Relaxed structures from a DFT study of Si on N's site in GaAl7N8 (Cm)

They can include metastable forms and reference structures, such as a clean host or a free molecule. Learned potentials proposed many of the starting structures, and made any amorphous part.

A periodic cell (Al28Ga4N31Si, charge -1), relaxed in r2SCAN:
64
Lattice="-5.0094 -6.2314 -5.3961 5.0094 -6.2314 5.3961 -5.0098 -6.2314 5.3975" pbc="T T T"
Al -5.031 -7.817 -2.731
Al -2.622 -6.231 -2.096
N -4.516 -6.231 -1.898
N -4.377 -9.333 -1.836
Al -2.486 -9.319 -1.786
Al -2.487 -3.143 -1.786
Ga -5.037 -9.379 -0.019
N -1.908 -9.447 0.023
N -6.96 -9.326 -0.016
Al -0.006 -9.315 0.02
Al -4.86 -6.231 0.008
Si -1.944 -6.23 -0.019
Al -0.006 -3.147 0.02
N -1.908 -3.016 0.023
Al -7.526 -10.879 0.83
N -4.407 -10.954 0.908
Al -2.521 -10.953 0.907
N 0.608 -10.87 0.894
N 0.608 -1.592 0.894
Al -2.605 -8.021 1.041
N 0.731 -7.867 0.963
N -4.488 -7.839 0.978
N 0.731 -4.595 0.963
Al -2.605 -4.442 1.041
N -6.911 -14.057 2.583
N -6.91 -10.867 2.583
Al -5.014 -13.99 2.697
N -1.901 -14.034 2.685
Al -5.014 -10.936 2.697
N -1.901 -10.891 2.684
Al -0.022 -10.877 2.666
Al -5.04 -7.805 2.749
Al 0.007 -7.802 2.69
Al 0.007 -4.66 2.69
N -1.901 -7.867 2.788
N -1.901 -4.595 2.788
N -4.263 -12.463 3.496
N -4.383 -6.231 3.55
N -4.441 -15.546 3.613
Al -2.537 -15.526 3.629
Al -2.398 -12.462 3.596
N -4.441 -9.379 3.613
Al -2.538 -9.399 3.629
N 0.632 -9.36 3.56
Al -2.485 -6.231 3.552
N 0.571 -6.231 3.589
Al 2.478 -6.231 3.607
Ga -4.775 -12.462 5.399
N -1.83 -12.462 5.415
N -1.951 -9.367 5.38
Ga -0.027 -9.315 5.377
N -1.923 -6.231 5.368
Al -0.023 -6.231 5.384
N 3.053 -6.231 5.394
Al -2.517 -7.814 6.226
Al -2.415 -14.021 6.336
Al -2.415 -10.903 6.336
N 0.603 -7.739 6.304
Al 2.488 -7.741 6.303
N 0.522 -10.855 6.374
N -1.903 -14.014 8.15
N -1.903 -10.911 8.15
Al -0.031 -10.889 8.145
Ga -0.008 -12.463 10.784

A periodic cell (Al28Ga4N31Si, charge +1, atomic moments summing to 1.2 μB), relaxed in r2SCAN:
64
Lattice="-5.0094 -6.2314 -5.3961 5.0094 -6.2314 5.3961 -5.0098 -6.2314 5.3975" pbc="T T T"
Al -5.015 -7.819 -2.721
Al -2.586 -6.23 -2.168
N -4.38 -9.339 -1.841
Al -2.497 -9.331 -1.798
N -4.451 -6.231 -1.841
Al -2.497 -3.13 -1.797
Ga -5.037 -9.374 -0.028
N -1.915 -9.372 0.02
N -6.965 -9.32 -0.001
Al -0.004 -9.332 0.009
Al -4.971 -6.232 0.012
Si -1.867 -6.234 -0.011
N -1.914 -3.09 0.02
Al -0.003 -3.13 0.009
Al -7.524 -10.878 0.837
N -4.394 -10.938 0.896
Al -2.51 -10.942 0.898
N 0.61 -10.87 0.902
N 0.67 -7.842 0.942
N 0.671 -4.619 0.943
N 0.61 -1.593 0.902
N -4.483 -7.802 0.958
Al -2.65 -8.049 1.127
Al -2.649 -4.413 1.125
N -6.902 -14.062 2.604
N -6.901 -10.862 2.604
Al -5.002 -14.014 2.67
N -1.887 -14.036 2.679
Al -5.001 -10.91 2.67
N -1.886 -10.889 2.681
Al -0.005 -10.874 2.674
Al 0.001 -7.795 2.707
Al 0 -4.667 2.707
Al -5.049 -7.792 2.753
N -1.903 -7.849 2.803
N -1.904 -4.612 2.802
N -4.273 -12.462 3.453
N -4.435 -15.555 3.605
Al -2.531 -15.522 3.641
Al -2.401 -12.463 3.55
N -4.435 -9.369 3.605
Al -2.531 -9.402 3.64
N 0.629 -9.355 3.556
N -4.388 -6.231 3.558
Al -2.497 -6.231 3.6
N 0.57 -6.23 3.588
Al 2.471 -6.231 3.606
Ga -4.602 -12.461 5.327
N -1.902 -12.462 5.4
N -1.954 -9.374 5.394
Ga -0.027 -9.321 5.368
N -1.915 -6.231 5.397
Al -0.011 -6.231 5.387
N 3.059 -6.231 5.388
Ga 5.005 -6.231 5.392
Al -2.514 -7.816 6.231
Al -2.441 -14.03 6.342
Al -2.441 -10.894 6.343
N 0.614 -7.756 6.292
Al 2.498 -7.752 6.294
N 0.528 -10.894 6.354
N -1.913 -14.014 8.139
N -1.913 -10.911 8.139
Al -0.039 -10.902 8.149

A periodic cell (Al28Ga4N31Si, charge +3), relaxed in r2SCAN:
64
Lattice="-5.0094 -6.2314 -5.3961 5.0094 -6.2314 5.3961 -5.0098 -6.2314 5.3975" pbc="T T T"
Ga -5.004 -6.23 -5.384
Al -5.06 -7.821 -2.729
Al -2.806 -6.065 -2.092
N -4.417 -9.359 -1.867
Al -2.583 -9.445 -1.868
N -4.585 -6.205 -1.848
Si -1.568 -7.44 -0.704
N -6.902 -12.456 0.046
Al -4.995 -12.45 0.004
N -1.944 -12.424 0.001
Ga -5.057 -9.372 -0.038
N -6.969 -9.344 -0.026
N -1.877 -9.16 -0.039
N -1.891 -3.118 0.001
Al -7.5 -10.876 0.873
N -4.384 -10.899 0.897
Al -2.52 -10.921 0.924
N 0.626 -10.883 0.93
N 0.602 -4.693 0.898
N 0.636 -1.599 0.933
N 0.767 -7.879 1.02
N -4.559 -7.779 0.969
Al -2.574 -4.498 1.006
Al -2.791 -7.971 1.207
Al -4.853 -13.982 2.694
N -1.909 -14.038 2.669
N -6.899 -10.863 2.684
Al -4.972 -10.88 2.693
N -1.904 -10.813 2.671
Al -0.059 -10.818 2.669
Al 0.036 -7.786 2.724
N -1.9 -4.688 2.701
Al -0.011 -4.713 2.676
Al -5.069 -7.775 2.796
N -1.891 -7.782 2.764
N -6.881 -13.955 2.871
N -4.223 -12.4 3.446
Al -2.376 -12.433 3.549
N -4.401 -15.577 3.587
Al -2.5 -15.564 3.587
N 0.621 -9.351 3.586
N -4.409 -9.333 3.614
Al 2.503 -9.321 3.605
N -4.376 -6.225 3.582
Al -2.494 -6.218 3.641
N 0.585 -6.221 3.609
Al 2.479 -6.232 3.604
Al -2.518 -9.345 3.667
Ga -4.666 -12.563 5.329
Al -4.844 -15.56 5.42
N -1.906 -12.453 5.394
Al -0.016 -12.459 5.401
Al -4.991 -9.372 5.405
Ga -0.007 -9.342 5.398
N -1.95 -9.349 5.456
Al -2.395 -14.027 6.348
N 0.617 -10.953 6.32
Al -2.497 -10.924 6.31
Al -2.503 -7.778 6.276
N 0.613 -7.758 6.298
Al 2.504 -7.763 6.284
N -1.893 -10.919 8.1
Al 0.005 -10.916 8.122
N -1.902 -14.004 8.163

A periodic cell (Al28Ga4N31Si, atomic moments summing to 0.5 μB), relaxed in r2SCAN:
64
Lattice="-5.0094 -6.2314 -5.3961 5.0094 -6.2314 5.3961 -5.0098 -6.2314 5.3975" pbc="T T T"
Al -5.036 -7.821 -2.735
Al -2.642 -6.231 -2.137
N -4.521 -6.231 -1.894
N -4.379 -9.331 -1.839
Al -2.493 -9.32 -1.798
Al -2.493 -3.141 -1.799
Si -1.893 -6.231 -0.066
Ga -5.034 -9.375 -0.025
N -1.912 -9.37 0.023
N -6.956 -9.325 -0.011
Al 0.004 -9.315 0.016
Al -4.914 -6.231 -0.004
N -1.912 -3.092 0.023
Al 0.004 -3.148 0.016
Al -7.524 -10.876 0.835
N -4.399 -10.944 0.901
Al -2.516 -10.935 0.901
N 0.607 -10.868 0.893
N 0.607 -1.594 0.893
N 0.72 -7.863 0.961
N -4.485 -7.814 0.968
N 0.72 -4.6 0.961
Al -2.639 -8.013 1.109
Al -2.639 -4.449 1.109
N -6.909 -14.056 2.594
N -6.909 -10.869 2.594
Al -5.006 -13.994 2.687
N -1.901 -14.043 2.677
Al -5.006 -10.931 2.687
N -1.901 -10.882 2.677
Al -0.026 -10.872 2.661
Al 0.013 -7.799 2.697
Al 0.013 -4.663 2.697
N -1.898 -7.851 2.799
Al -5.045 -7.798 2.755
N -1.898 -4.611 2.799
N -4.261 -12.462 3.482
N -4.438 -15.55 3.609
Al -2.535 -15.525 3.635
Al -2.398 -12.463 3.575
N -4.438 -9.374 3.609
Al -2.535 -9.4 3.635
N 0.631 -9.362 3.558
N -4.381 -6.231 3.555
Al -2.488 -6.231 3.589
N 0.573 -6.231 3.59
Al 2.476 -6.231 3.606
Ga -4.715 -12.463 5.385
N -1.853 -12.462 5.408
N -1.947 -9.368 5.385
Ga -0.024 -9.318 5.372
N -1.917 -6.231 5.388
Al -0.014 -6.231 5.386
N 3.055 -6.231 5.393
Al -2.514 -7.817 6.231
Al -2.422 -14.024 6.337
Al -2.423 -10.901 6.337
Al 2.493 -7.758 6.297
N 0.61 -7.75 6.297
N 0.525 -10.879 6.365
N -1.904 -14.015 8.149
N -1.904 -10.91 8.149
Al -0.035 -10.896 8.151
Ga -0.006 -12.463 10.786

A periodic cell (Al28Ga4N31Si, charge +2, atomic moments summing to 1.7 μB), relaxed in r2SCAN:
64
Lattice="-5.0094 -6.2314 -5.3961 5.0094 -6.2314 5.3961 -5.0098 -6.2314 5.3975" pbc="T T T"
Al -5.038 -7.828 -2.722
Al -2.674 -6.231 -2.204
N -4.386 -9.34 -1.84
Al -2.503 -9.345 -1.801
N -4.492 -6.231 -1.837
Al -2.503 -3.117 -1.801
Ga -5.032 -9.378 -0.03
N -1.904 -9.398 0.005
N -6.956 -9.333 -0.003
Al -4.998 -6.231 0.006
Si -1.812 -6.23 -0.02
N -1.904 -3.064 0.005
Al -7.52 -10.885 0.844
Al -2.516 -10.957 0.894
N -4.399 -10.938 0.91
N 0.615 -10.878 0.914
N 0.677 -7.864 0.95
N -4.46 -7.785 0.944
N 0.615 -1.585 0.914
N 0.678 -4.598 0.95
Al -2.65 -8.116 1.099
Al -2.651 -4.345 1.101
N -6.911 -14.043 2.643
N -6.911 -10.882 2.644
Al -5.006 -14.018 2.684
N -1.908 -14.038 2.681
Al -5.006 -10.906 2.685
N -1.908 -10.887 2.681
Al -0.028 -10.866 2.674
Al 0.007 -7.793 2.71
Al 0.007 -4.669 2.71
Al -5.038 -7.785 2.75
N -1.903 -7.83 2.757
N -1.903 -4.632 2.758
N -4.318 -12.463 3.501
Al -2.417 -12.462 3.55
N -4.428 -15.563 3.602
Al -2.529 -15.535 3.637
N -4.429 -9.361 3.602
Al -2.53 -9.389 3.637
N 0.623 -9.353 3.556
N -4.384 -6.231 3.561
Al -2.5 -6.231 3.599
N 0.574 -6.231 3.589
Al 2.478 -6.231 3.596
Al -5.003 -15.582 5.402
Ga -4.501 -12.463 5.394
N -1.93 -12.462 5.403
N -1.947 -9.36 5.393
Al -5.003 -9.343 5.402
Ga -0.023 -9.315 5.366
N -1.912 -6.231 5.395
Al -0.008 -6.231 5.39
N 3.061 -6.231 5.379
Ga 5.005 -6.231 5.393
Al -2.511 -7.809 6.24
Al -2.432 -14.049 6.346
Al -2.432 -10.876 6.346
N 0.549 -10.909 6.34
N 0.61 -7.756 6.306
Al 2.494 -7.737 6.29
N -1.903 -14.017 8.13
N -1.903 -10.908 8.13
Al -0.028 -10.909 8.146

A periodic cell (Al28Ga4N31Si, charge -1), relaxed in r2SCAN:
64
Lattice="-5.0094 -6.2314 -5.3961 5.0094 -6.2314 5.3961 -5.0098 -6.2314 5.3975" pbc="T T T"
Al -5.006 -7.763 -2.712
N -4.386 -9.346 -1.895
Al -2.518 -9.325 -1.852
Al -2.524 -6.197 -1.806
Al -2.491 -3.139 -1.798
N -4.428 -6.27 -1.686
N -1.998 -9.26 -0.057
N -6.84 -9.302 -0.04
Ga -4.91 -9.328 -0.045
N -1.968 -6.208 0.007
Ga -0.024 -6.182 -0.007
Al -0.007 -3.153 0.001
N -1.907 -3.132 0.013
Al -5.018 -6.255 0.076
Al -7.176 -10.913 0.896
N -4.341 -10.93 0.908
Al -2.355 -10.897 0.898
Si 0.611 -10.911 0.914
N -4.393 -7.772 0.942
Al -2.528 -7.757 0.916
N 0.607 -7.735 0.896
Al -2.527 -4.665 0.917
N 0.616 -4.644 0.917
N 0.613 -1.682 0.91
N -6.927 -13.979 2.685
Al -5.028 -13.97 2.66
N -1.891 -14.009 2.697
Al -4.903 -10.904 2.714
Al -5.027 -7.827 2.677
N -1.89 -7.803 2.694
Al 0.004 -7.816 2.682
N -1.913 -4.666 2.704
Al -0.013 -4.669 2.68
N -6.777 -10.903 2.759
N -2.006 -10.898 2.799
Al -0.118 -10.908 2.973
N -4.421 -15.506 3.51
N -4.376 -6.292 3.467
N 0.595 -6.228 3.534
Al 2.473 -6.244 3.544
Al -2.51 -15.567 3.601
N -4.385 -12.477 3.574
Al -2.513 -12.489 3.632
N -4.415 -9.332 3.613
Al -2.535 -9.315 3.628
Al -2.479 -6.237 3.604
N 0.619 -9.316 3.659
Al -5.116 -15.365 5.262
Ga -5.11 -6.42 5.276
N 2.945 -6.298 5.34
N -1.907 -12.465 5.427
N -1.959 -9.337 5.42
N -1.763 -6.28 5.355
Al 0.121 -6.244 5.355
Ga -0.017 -9.32 5.465
Al -2.51 -14.046 6.285
Al -2.505 -10.904 6.308
N 0.597 -10.933 6.343
Al 2.494 -7.817 6.31
Al -2.513 -7.75 6.284
N 0.628 -7.746 6.33
N -1.917 -14.043 8.081
N -1.892 -10.904 8.102
Al 0.011 -10.905 8.133

A periodic cell (Al28Ga4N31Si, charge +1, atomic moments summing to 1.1 μB), relaxed in r2SCAN:
64
Lattice="-5.0094 -6.2314 -5.3961 5.0094 -6.2314 5.3961 -5.0098 -6.2314 5.3975" pbc="T T T"
Al -5.017 -7.764 -2.711
N -4.391 -9.342 -1.896
Al -2.521 -9.34 -1.86
Al -2.509 -6.218 -1.784
Al -2.485 -3.123 -1.779
N -4.422 -6.263 -1.715
Ga -4.936 -9.284 -0.075
N -6.899 -9.319 -0.028
N -1.997 -9.319 -0.029
N -1.958 -6.227 0.017
Ga -0.018 -6.194 0.004
N -1.901 -3.116 0.02
Al -0.004 -3.126 0.008
Al -5.016 -6.249 0.066
Al -6.845 -10.912 0.949
N -4.499 -10.932 0.919
Al -2.514 -10.902 0.899
Si 0.79 -10.927 0.923
N -4.394 -7.773 0.926
Al -2.524 -7.764 0.926
N 0.594 -7.807 0.9
Al -2.515 -4.666 0.912
N 0.612 -4.637 0.918
N 0.597 -1.588 0.901
N -6.921 -13.992 2.692
Al -5.022 -13.972 2.663
N -1.893 -14.017 2.7
N -1.955 -10.898 2.731
Al -5.026 -7.831 2.668
N -1.893 -7.8 2.697
Al -0.006 -7.809 2.692
N -1.917 -4.668 2.706
Al -0.024 -4.67 2.679
N -6.776 -10.907 2.81
Al -4.904 -10.904 2.795
Al -0.087 -10.891 3.023
N -4.429 -15.535 3.517
N -4.389 -6.279 3.457
N 0.587 -6.229 3.537
Al 2.466 -6.238 3.535
Al -2.516 -15.576 3.585
N -4.363 -12.484 3.586
Al -2.491 -12.495 3.623
N -4.398 -9.325 3.622
Al -2.52 -9.31 3.62
Al -2.492 -6.235 3.588
N 0.621 -9.304 3.652
Al -5.16 -15.356 5.208
Al 0.093 -6.288 5.333
N -1.906 -12.467 5.418
N -1.963 -9.341 5.414
N -1.816 -6.273 5.363
N 2.937 -6.254 5.36
Ga -0.021 -9.324 5.468
Al -2.514 -14.036 6.295
Al -2.509 -10.907 6.302
N 0.605 -10.933 6.32
Al -2.515 -7.764 6.291
Al 2.496 -7.815 6.316
N 0.625 -7.748 6.328
N -1.915 -14.04 8.087
N -1.899 -10.907 8.094
Al -0.003 -10.91 8.089
Ga -0.148 -12.611 10.604

A periodic cell (Al28Ga4N31Si, charge +3), relaxed in r2SCAN:
64
Lattice="-5.0094 -6.2314 -5.3961 5.0094 -6.2314 5.3961 -5.0098 -6.2314 5.3975" pbc="T T T"
Al -5.042 -7.76 -2.708
N -4.479 -9.361 -1.89
Al -2.611 -9.37 -1.915
N -4.411 -6.257 -1.756
Al -2.505 -6.261 -1.766
Al -2.48 -3.143 -1.743
N -2.15 -9.339 -0.051
N -1.997 -12.44 0.004
Ga -4.853 -9.312 -0.049
N -1.942 -6.283 0.039
Ga -0.025 -6.208 -0.019
N -1.879 -3.127 0.04
Al 0.009 -3.084 0.029
N -7.213 -9.511 0.085
N -4.583 -10.967 0.945
Al -2.554 -10.921 0.92
N 0.591 -8.149 0.922
N -4.469 -7.777 0.948
Al -2.506 -4.683 0.914
N 0.606 -4.669 0.922
N 0.596 -1.487 0.919
Al -6.618 -11.05 1.028
Al -2.573 -7.779 0.956
Al -5.011 -13.961 2.601
N -6.918 -14.024 2.706
N -1.904 -14.048 2.729
N -1.885 -10.907 2.693
Al -0.033 -7.857 2.738
Al -5.026 -7.809 2.743
N -1.909 -7.808 2.705
N -1.931 -4.694 2.711
Al -0.056 -4.709 2.676
N -6.764 -10.95 2.859
Al -4.895 -10.9 2.89
Al 0.017 -10.892 2.919
N -4.464 -15.533 3.409
Al -2.576 -15.612 3.546
N 0.605 -6.261 3.513
N -4.393 -6.228 3.53
N -4.341 -12.51 3.598
Al -2.464 -12.504 3.609
N -4.367 -9.318 3.647
Al -2.485 -9.334 3.633
Al -2.502 -6.241 3.604
Al 2.498 -6.246 3.569
N 0.621 -9.325 3.682
Al -5.393 -15.374 4.964
Al 0.085 -6.353 5.283
N -1.926 -12.507 5.416
Al -0.02 -12.478 5.426
N -1.969 -9.363 5.434
N -1.828 -6.298 5.378
Ga -0.02 -9.355 5.481
Si -3.858 -16.282 6.29
Al -2.462 -14.023 6.346
N 0.615 -10.971 6.298
Al -2.513 -10.931 6.302
Al -2.519 -7.781 6.299
N 0.66 -7.755 6.289
Al 2.537 -7.811 6.317
Al -0.018 -10.927 8.043
N -1.911 -14.056 8.121
N -1.918 -10.923 8.091
Ga -0.043 -12.378 10.714

A periodic cell (Al28Ga4N31Si, charge +3, atomic moments summing to 1.1 μB), relaxed in r2SCAN:
64
Lattice="-5.0094 -6.2314 -5.3961 5.0094 -6.2314 5.3961 -5.0098 -6.2314 5.3975" pbc="T T T"
Al -5.037 -7.775 -2.696
N -4.44 -9.355 -1.869
Al -2.546 -9.361 -1.885
N -4.434 -6.24 -1.774
Al -2.525 -6.243 -1.786
Al -2.48 -3.127 -1.767
Al -0.3 -8.979 -0.235
N -1.968 -12.45 0.012
Ga -4.783 -9.299 -0.046
N -2.092 -9.321 -0.019
N -1.98 -6.237 0.013
Ga -0.04 -6.156 0.009
N -1.889 -3.122 0.022
Al 0.002 -3.106 0.026
N -7.318 -9.566 0.128
N -4.565 -10.967 0.933
Al -2.525 -10.916 0.917
N -4.456 -7.765 0.94
N 0.544 -7.781 0.905
Al -2.521 -4.669 0.914
N 0.609 -4.624 0.932
N 0.61 -1.568 0.934
Al -6.536 -11.069 0.977
Al -2.563 -7.74 0.953
Al -5.02 -13.975 2.639
N -1.91 -14.061 2.749
N -6.92 -14.012 2.7
N -1.93 -10.912 2.7
Al -5.04 -7.811 2.716
N -1.911 -7.803 2.702
Al -0.026 -7.803 2.694
N -1.928 -4.683 2.719
Al -0.037 -4.692 2.686
N -6.814 -10.931 2.788
Al -4.907 -10.898 2.878
Al -0.063 -10.889 2.913
N -4.49 -15.544 3.533
N -4.389 -6.245 3.522
N 0.622 -6.243 3.536
Al -2.59 -15.618 3.572
N -4.368 -12.491 3.59
Al -2.491 -12.509 3.626
N -4.39 -9.316 3.635
Al -2.504 -9.323 3.623
N 0.626 -9.326 3.595
Al -2.488 -6.247 3.598
Al 2.508 -6.241 3.564
Al 0.121 -6.387 5.287
Ga -5.03 -6.313 5.312
N -1.924 -12.515 5.419
Al -0.03 -12.464 5.426
N -1.952 -9.376 5.411
Ga -0.01 -9.365 5.441
N -1.784 -6.339 5.361
Si -3.839 -16.733 6.12
Al -2.57 -14.021 6.344
N 0.601 -10.954 6.321
Al -2.513 -10.932 6.302
Al -2.501 -7.809 6.299
N 0.669 -7.787 6.315
Al 2.541 -7.823 6.332
N -1.917 -14.048 8.103
N -1.915 -10.92 8.093
Al -0.029 -10.915 8.079

A periodic cell (Al28Ga4N31Si, atomic moments summing to 0.6 μB), relaxed in r2SCAN:
64
Lattice="-5.0094 -6.2314 -5.3961 5.0094 -6.2314 5.3961 -5.0098 -6.2314 5.3975" pbc="T T T"
Al -5.012 -7.757 -2.71
N -4.387 -9.339 -1.9
Al -2.52 -9.333 -1.86
Al -2.513 -6.2 -1.8
Al -2.483 -3.134 -1.79
N -4.428 -6.242 -1.723
Al -0.156 -9.132 -0.152
Ga -4.921 -9.318 -0.056
N -6.857 -9.314 -0.035
N -2.006 -9.295 -0.042
N -1.965 -6.218 0.012
Ga -0.023 -6.193 0.001
N -1.902 -3.123 0.018
Al -0.007 -3.132 0.003
Al -5.016 -6.246 0.058
Al -7.064 -10.935 0.908
N -4.394 -10.933 0.912
Al -2.436 -10.903 0.908
Si 0.705 -10.946 0.949
N -4.394 -7.768 0.921
Al -2.53 -7.76 0.92
N 0.603 -7.791 0.902
Al -2.52 -4.664 0.916
N 0.613 -4.639 0.917
N 0.603 -1.608 0.9
N -6.924 -13.986 2.688
Al -5.025 -13.977 2.675
N -1.892 -14.012 2.704
Al -4.902 -10.906 2.744
Al -5.027 -7.831 2.66
N -1.89 -7.806 2.692
Al 0.001 -7.808 2.695
N -1.912 -4.666 2.705
Al -0.016 -4.667 2.682
N -6.77 -10.905 2.778
N -2.008 -10.896 2.782
Al -0.139 -10.857 3.004
N -4.373 -6.289 3.442
N -4.425 -15.536 3.541
N 0.599 -6.225 3.534
Al 2.472 -6.242 3.537
Al -2.506 -15.574 3.6
N -4.379 -12.485 3.587
Al -2.51 -12.493 3.634
N -4.414 -9.323 3.616
Al -2.54 -9.308 3.629
Al -2.473 -6.24 3.596
N 0.623 -9.295 3.67
Ga -5.134 -6.388 5.2
N -1.756 -6.299 5.346
N 2.947 -6.278 5.349
N -1.907 -12.469 5.425
N -1.966 -9.341 5.42
Al 0.121 -6.265 5.352
Ga -0.021 -9.314 5.473
Al -2.504 -14.049 6.289
Al -2.507 -10.908 6.305
N 0.602 -10.93 6.327
Al -2.506 -7.753 6.284
N 0.634 -7.752 6.346
Al 2.5 -7.818 6.317
N -1.913 -14.042 8.082
N -1.891 -10.906 8.097
Al 0.007 -10.911 8.103

A periodic cell (Al28Ga4N31Si, charge +2, atomic moments summing to 0.6 μB), relaxed in r2SCAN:
64
Lattice="-5.0094 -6.2314 -5.3961 5.0094 -6.2314 5.3961 -5.0098 -6.2314 5.3975" pbc="T T T"
Al -5.028 -7.761 -2.714
N -4.446 -9.351 -1.883
Al -2.552 -9.347 -1.883
N -4.428 -6.248 -1.759
Al -2.519 -6.233 -1.781
Al -2.477 -3.126 -1.769
Al -0.245 -9.08 -0.26
Ga -4.897 -9.312 -0.064
N -1.987 -12.447 -0.012
N -2.068 -9.321 -0.043
N -1.979 -6.238 0.016
Ga -0.038 -6.176 -0.008
N -1.888 -3.112 0.023
Al 0.004 -3.092 0.01
N -7.275 -9.545 0.097
N -4.57 -10.961 0.927
Al -2.518 -10.902 0.898
N -4.456 -7.784 0.914
Al -2.556 -7.763 0.926
N 0.543 -7.8 0.882
Al -2.519 -4.666 0.904
N 0.606 -4.621 0.909
N 0.598 -1.539 0.905
Al -6.608 -11.069 1.034
Al -5.021 -13.956 2.622
N -1.899 -14.052 2.731
N -6.929 -13.996 2.684
N -1.898 -10.907 2.685
Al -5.035 -7.818 2.689
N -1.905 -7.8 2.686
Al -0.02 -7.809 2.677
N -1.928 -4.677 2.705
Al -0.04 -4.684 2.664
N -6.743 -10.927 2.862
Al -4.876 -10.893 2.872
Al 0.009 -10.88 2.885
N -4.485 -15.517 3.459
N -4.39 -6.252 3.462
N 0.612 -6.234 3.516
Al 2.499 -6.237 3.547
Al -2.598 -15.61 3.559
N -4.342 -12.489 3.582
Al -2.468 -12.5 3.612
N -4.365 -9.306 3.626
Al -2.48 -9.322 3.611
N 0.63 -9.304 3.622
Al -2.493 -6.243 3.581
Al 0.111 -6.353 5.278
N -1.921 -12.513 5.415
Al -0.025 -12.47 5.423
N -1.955 -9.365 5.409
Ga -0.009 -9.345 5.441
N -1.792 -6.322 5.351
Si -3.9 -16.811 6.163
Al -2.577 -14.035 6.327
Al -2.515 -10.927 6.29
N 0.602 -10.948 6.301
Al -2.514 -7.791 6.284
N 0.662 -7.759 6.298
Al 2.535 -7.808 6.319
N -1.917 -14.047 8.09
N -1.919 -10.91 8.081
Al -0.026 -10.903 8.056
Ga -0.033 -12.491 10.652

A periodic cell (Al28Ga4N31Si, charge +5), relaxed in r2SCAN:
64
Lattice="-5.0094 -6.2314 -5.3961 5.0094 -6.2314 5.3961 -5.0098 -6.2314 5.3975" pbc="T T T"
Al -5.045 -7.778 -2.692
Al -2.651 -9.489 -1.892
Al -7.425 -9.383 -1.87
N -4.51 -9.377 -1.871
N -4.423 -6.249 -1.773
Al -2.535 -6.241 -1.795
Al -2.484 -3.16 -1.773
Al -0.929 -8.203 -0.629
N -1.958 -12.453 0.021
Ga -0.004 -12.433 0.022
N -7.291 -9.459 0.05
Ga -4.668 -9.309 -0.006
N -2.259 -9.313 -0.005
N -1.854 -6.422 0.003
N -1.869 -3.176 0.02
Al 0.025 -3.083 0.043
N 0.522 -8.028 0.811
N -4.601 -10.978 0.94
Al -2.537 -10.934 0.929
Al -2.48 -4.723 0.918
Al -6.744 -10.998 0.956
N -4.526 -7.737 0.996
N 0.652 -4.606 0.978
N 0.655 -1.53 0.972
Al -2.674 -7.774 1.096
Al -4.866 -14.009 2.581
N -1.922 -14.044 2.704
N -1.926 -10.919 2.702
Al -0.037 -7.871 2.688
N -1.925 -4.736 2.716
Al -0.046 -4.743 2.71
N -6.855 -10.958 2.778
Al -4.952 -10.912 2.84
Al -0.065 -10.929 2.824
Al -5.053 -7.804 2.8
N -1.918 -7.821 2.761
N -6.792 -14.105 2.88
N 0.632 -9.398 3.535
N 0.604 -6.3 3.53
N -4.366 -12.523 3.595
Al -2.471 -12.497 3.607
Al 2.499 -6.275 3.595
N -4.386 -6.233 3.622
Al -2.509 -9.357 3.659
N -4.396 -9.349 3.653
Al -2.495 -6.27 3.661
N -4.473 -15.575 3.79
Al 0.074 -6.366 5.309
N -1.935 -12.488 5.409
Al -0.037 -12.451 5.435
Ga -4.884 -12.32 5.433
N -1.924 -9.372 5.445
Ga 0.016 -9.411 5.396
N -1.822 -6.324 5.425
Si -4.066 -15.905 5.542
Al -2.466 -10.921 6.324
Al -2.457 -7.82 6.348
N 0.689 -7.824 6.264
Al 2.567 -7.837 6.279
Al -2.431 -14 6.356
N 0.638 -10.969 6.36
N -1.925 -14.065 8.131
N -1.898 -10.962 8.109
Al -0.016 -10.947 8.139

A periodic cell (Al28Ga4N31Si, charge +4, atomic moments summing to 0.6 μB), relaxed in r2SCAN:
64
Lattice="-5.0094 -6.2314 -5.3961 5.0094 -6.2314 5.3961 -5.0098 -6.2314 5.3975" pbc="T T T"
Al -5.027 -7.789 -2.694
Al -7.393 -9.361 -1.907
Al -2.659 -9.484 -1.842
N -4.511 -9.387 -1.848
Al -2.528 -6.256 -1.784
Al -2.508 -3.172 -1.786
N -4.41 -6.278 -1.746
Al -0.863 -8.222 -0.618
N -7.067 -9.347 -0.004
Ga -4.9 -9.295 0.001
N -2.18 -9.322 0.003
N -1.844 -6.426 0.012
N -1.886 -3.187 0.012
Al 0.016 -3.097 0.039
Ga -0.04 -12.391 0.173
N 0.58 -7.994 0.814
Al -6.846 -10.991 0.949
N -4.59 -10.965 0.929
Al -2.556 -10.928 0.918
Al -2.483 -4.737 0.919
N -4.527 -7.737 1.012
N 0.649 -4.616 0.979
N 0.663 -1.599 0.978
Al -2.68 -7.813 1.072
Al -4.869 -14.003 2.573
N -1.912 -14.023 2.677
Al -0.076 -11.009 2.696
N -1.97 -10.913 2.707
Al -0.043 -7.888 2.687
N -1.925 -4.741 2.717
Al -0.044 -4.748 2.714
N -6.866 -10.965 2.773
Al -4.959 -10.909 2.804
Al -5.048 -7.785 2.833
N -1.932 -7.821 2.753
N -6.784 -14.116 2.882
N 0.609 -9.45 3.49
N 0.59 -6.311 3.527
N -4.366 -12.516 3.583
Al -2.471 -12.484 3.599
Al 2.489 -6.275 3.6
N -4.408 -9.355 3.651
Al -2.516 -9.365 3.655
Al -2.52 -6.274 3.672
N -4.411 -6.222 3.701
N -4.416 -15.561 3.781
Al 0.07 -6.344 5.32
N -1.926 -12.453 5.405
Al -0.024 -12.446 5.438
Ga -4.875 -12.324 5.422
N -1.92 -9.373 5.437
Ga 0.015 -9.433 5.363
N -1.833 -6.325 5.428
N 2.98 -6.239 5.403
Si -3.927 -15.851 5.533
Al -2.465 -10.902 6.333
Al -2.462 -7.835 6.346
N 0.664 -7.838 6.251
Al 2.542 -7.838 6.262
Al -2.392 -13.95 6.364
N 0.636 -10.968 6.379
N -1.926 -14.064 8.14
N -1.901 -10.951 8.121
Al -0.011 -10.952 8.172
